Relaxed structures: Rb4ZrSe4

Biaxial strain was applied to Rb4ZrSe4 in the (110) plane. Positive strain is tensile. Indices refer to the conventional cell of the ordered crystal (P-43m). The atoms and the rest of the lattice relaxed, so that the only stress is the imposed one.

Rb4ZrSe4 (P-43m), -2% biaxial strain in the (110) plane, relaxed in PBEsol (VASP):
{"group": "Cmm2", "cell": {"a": 9.597, "b": 9.976, "c": 6.786}, "sites": [["Rb", "4d", 0.2065, 0, 0.7895], ["Rb", "4e", 0, 0.2133, 0.2121], ["Se", "4d", 0.2151, 0.5, 0.2859], ["Se", "4e", 0, 0.2927, 0.7128], ["Zr", "2b", 0, 0.5, 0.4995]]}

Rb4ZrSe4 (P-43m), -1% biaxial strain in the (110) plane, relaxed in PBEsol (VASP):
{"group": "Cmm2", "cell": {"a": 9.695, "b": 9.882, "c": 6.856}, "sites": [["Rb", "4d", 0.2089, 0, 0.7894], ["Rb", "4e", 0, 0.2121, 0.2116], ["Se", "4d", 0.2129, 0.5, 0.2875], ["Se", "4e", 0, 0.291, 0.7117], ["Zr", "2b", 0, 0.5, 0.4997]]}

Rb4ZrSe4 (P-43m), +1% biaxial strain in the (110) plane, relaxed in PBEsol (VASP):
{"group": "Cmm2", "cell": {"a": 9.71, "b": 9.891, "c": 6.994}, "sites": [["Rb", "4d", 0.2104, 0, 0.7892], ["Rb", "4e", 0, 0.2131, 0.2121], ["Se", "4d", 0.2123, 0.5, 0.2901], ["Se", "4e", 0, 0.2914, 0.7088], ["Zr", "2b", 0, 0.5, 0.4995]]}

Rb4ZrSe4 (P-43m), +2% biaxial strain in the (110) plane, relaxed in PBEsol (VASP):
{"group": "Cmm2", "cell": {"a": 9.633, "b": 9.989, "c": 7.063}, "sites": [["Rb", "4d", 0.2099, 0, 0.7896], ["Rb", "4e", 0, 0.2147, 0.2136], ["Se", "4d", 0.2138, 0.5, 0.2907], ["Se", "4e", 0, 0.2935, 0.7067], ["Zr", "2b", 0, 0.5, 0.4988]]}

Rb4ZrSe4 (P-43m), +2% biaxial strain in the (110) plane, other dimensions held, relaxed in PBEsol (VASP):
{"group": "Cmm2", "cell": {"a": 9.793, "b": 9.989, "c": 7.063}, "sites": [["Rb", "4d", 0.2117, 0, 0.788], ["Rb", "4e", 0, 0.214, 0.2141], ["Se", "4d", 0.2109, 0.5, 0.2915], ["Se", "4e", 0, 0.2932, 0.7068], ["Zr", "2b", 0, 0.5, 0.4992]]}
